Relaxed surfaces of MnOs3 (P63/mmc)

Miller indices refer to the conventional cell with roughly a = 5.4 Å, c = 4.3 Å. A slab's termination, or an adsorbate's site, needn't be the most stable one. Unless it was free, the lattice is the bulk crystal's, which may come from another functional.

A (0001) slab (6 Mn and 18 Os atoms, net moment 10.1 μB), relaxed in r2SCAN:
24
Lattice="5.4092 0 0 -2.7046 4.6845 0 0 0 25.0948" pbc="T T F"
Mn 2.705 1.561 7.109
Os 0 1.545 7.245
Os -1.366 3.912 7.245
Os 1.366 3.912 7.245
Os 1.386 0.8 9.312
Os 4.023 0.8 9.312
Mn 0 3.123 9.328
Os 2.705 3.084 9.312
Os 0 1.572 11.464
Os -1.343 3.898 11.464
Os 1.343 3.898 11.464
Mn 2.705 1.561 11.558
Mn 0 3.123 13.536
Os 1.361 0.786 13.631
Os 4.048 0.786 13.631
Os 2.705 3.112 13.631
Os 0 1.601 15.783
Mn 2.705 1.561 15.766
Os -1.318 3.884 15.783
Os 1.318 3.884 15.783
Os 1.338 0.773 17.85
Os 4.071 0.773 17.85
Os 2.705 3.139 17.85
Mn 0 3.123 17.986

A (10-10) slab (6 Mn and 18 Os atoms, net moment 8.1 μB), relaxed in r2SCAN:
24
Lattice="4.2859 0 0 0 5.4092 0 0 0 26.9152" pbc="T T F"
Mn 3.214 0 7.224
Os 3.214 2.705 7.345
Os 1.071 1.304 7.969
Os 1.071 4.105 7.969
Os 3.214 1.319 9.576
Os 3.214 4.09 9.576
Os 1.071 2.705 10.314
Mn 1.071 0 10.369
Os 3.214 0 11.901
Mn 3.214 2.705 11.873
Os 1.071 1.379 12.662
Os 1.071 4.031 12.662
Os 3.214 1.379 14.253
Os 3.214 4.031 14.253
Os 1.071 0 15.014
Mn 1.071 2.705 15.042
Mn 3.214 0 16.546
Os 3.214 2.705 16.601
Os 1.071 1.319 17.339
Os 1.071 4.09 17.339
Os 3.214 1.304 18.946
Os 3.214 4.105 18.946
Os 1.071 2.705 19.57
Mn 1.071 0 19.691

A (10-11) slab (8 Mn and 24 Os atoms, net moment 13.2 μB), relaxed in r2SCAN:
32
Lattice="5.4092 0 0 2.7046 6.3493 0 0 0 26.5016" pbc="T T F"
Mn 5.409 5.829 7.227
Os 2.705 6.032 7.415
Os 1.384 1.606 8.289
Os 4.025 1.606 8.289
Os 3.996 4.17 8.742
Os 6.822 4.17 8.742
Os 5.409 6.243 9.792
Mn 2.705 6.234 9.884
Os 5.409 2.448 10.363
Mn 2.705 2.466 10.434
Os 4.039 4.474 11.38
Os 6.779 4.474 11.38
Os 1.345 0.741 11.932
Os 4.064 0.741 11.932
Os 2.705 2.79 12.994
Mn 5.409 2.753 12.983
Os 5.409 5.326 13.507
Mn 2.705 5.364 13.518
Os 1.345 1.026 14.57
Os 4.064 1.026 14.57
Os 4.075 3.642 15.121
Os 6.744 3.642 15.121
Os 2.705 5.668 16.138
Mn 5.409 5.65 16.067
Mn 5.409 1.882 16.617
Os 2.705 1.873 16.71
Os 4.118 3.947 17.76
Os 6.7 3.947 17.76
Os 1.384 0.161 18.212
Os 4.025 0.161 18.212
Os 5.409 2.084 19.087
Mn 2.705 2.287 19.275

A (20-21) slab (10 Mn and 30 Os atoms, net moment 18.5 μB), relaxed in r2SCAN:
40
Lattice="5.4092 0 0 2.7046 9.7684 0 0 0 22.9629" pbc="T T F"
Mn 2.705 3.761 7.094
Os 5.41 4.154 7.288
Os 3.952 8.781 7.295
Os 6.866 8.781 7.295
Os 2.705 1.133 7.539
Mn 5.409 1.426 7.474
Os 3.992 6.202 7.574
Os 6.826 6.202 7.574
Os 1.338 2.827 9.198
Os 4.071 2.827 9.198
Os 5.409 7.687 9.262
Mn 2.705 7.736 9.39
Os 1.316 0.168 9.591
Os 4.093 0.168 9.591
Os 2.705 5.134 9.562
Mn 5.409 5.081 9.613
Os 2.705 1.705 11.273
Mn 5.409 1.71 11.306
Os 4.066 6.592 11.311
Os 6.752 6.592 11.311
Os 1.343 3.959 11.652
Os 4.066 3.959 11.652
Os 2.704 8.846 11.69
Mn 5.409 8.841 11.657
Mn 5.409 5.47 13.35
Os 1.389 0.615 13.372
Os 4.021 0.615 13.372
Os 2.705 5.417 13.401
Mn 2.705 2.815 13.573
Os 5.409 2.864 13.701
Os 4.071 7.724 13.765
Os 6.747 7.724 13.765
Os 1.417 4.349 15.389
Os 3.992 4.348 15.389
Os 2.705 9.418 15.424
Mn 5.409 9.125 15.489
Os 1.457 1.77 15.668
Os 3.952 1.77 15.668
Os 5.409 6.396 15.674
Mn 2.704 6.79 15.869
